Relaxed structures from a DFT study of the aqueous cleavage of the Ge-H bond of GeH2(GeH3)-H (a cluster model of germanium) by water; 3 further explicit waters

They can include metastable forms and fragments. Learned potentials proposed many of the starting structures.

The products' complex (2 Ge, 14 H and 4 O atoms, singlet), relaxed in B3LYP-D4 in a continuum of water:
20
pbc="F F F"
Ge 0.309 -1.919 0.822
Ge 1.031 0.204 1.779
H -2.456 0.18 2.16
O 0.894 1.518 0.504
O 1.992 0.637 -1.827
O -0.499 -0.282 -2.556
O -1.618 1.347 -0.633
H -1.168 -1.843 0.394
H 1.168 -2.264 -0.41
H 0.465 -3.043 1.866
H 2.526 0.244 2.143
H 0.173 0.653 2.982
H -3.18 0.291 1.951
H -0.03 1.545 0.149
H 2.289 1.392 -2.357
H 1.678 1.025 -0.969
H 0.432 -0.002 -2.367
H -0.536 -1.212 -2.287
H -1.32 0.71 -1.328
H -2.149 0.821 -0.016
